Relaxed crystal structures

TlMgCl3 (Cmcm), relaxed in r2SCAN+rVV10:
{"group": "Cmcm", "cell": {"a": 3.702, "b": 13.243, "c": 9.778}, "sites": [["Tl", "4c", 0, 0.2616, 0.25], ["Mg", "4a", 0, 0, 0], ["Cl", "4c", 0, 0.9533, 0.25], ["Cl", "8f", 0.5, 0.1252, 0.0389]]}

Tl2ThCl6 (P312), relaxed in r2SCAN+rVV10:
{"group": "P312", "cell": {"a": 6.609, "c": 7.847}, "sites": [["Th", "1a", 0, 0, 0], ["Tl", "1b", 0, 0, 0.5], ["Tl", "1d", "1/3", "2/3", 0.5], ["Cl", "6l", 0.3283, 1.0053, 0.2078]]}

TlZnCl3 (Cmcm), relaxed in r2SCAN+rVV10:
{"group": "Cmcm", "cell": {"a": 3.626, "b": 13.134, "c": 9.724}, "sites": [["Tl", "4c", 0, 0.2617, 0.25], ["Zn", "4a", 0, 0, 0], ["Cl", "4c", 0, 0.9549, 0.25], ["Cl", "8f", 0.5, 0.1234, 0.0375]]}

TlZnCl3 (Cmcm), relaxed in r2SCAN:
{"group": "Cmcm", "cell": {"a": 3.655, "b": 13.423, "c": 9.737}, "sites": [["Tl", "4c", 0, 0.2647, 0.25], ["Zn", "4a", 0, 0, 0], ["Cl", "4c", 0, 0.9528, 0.25], ["Cl", "8f", 0.5, 0.1207, 0.0391]]}
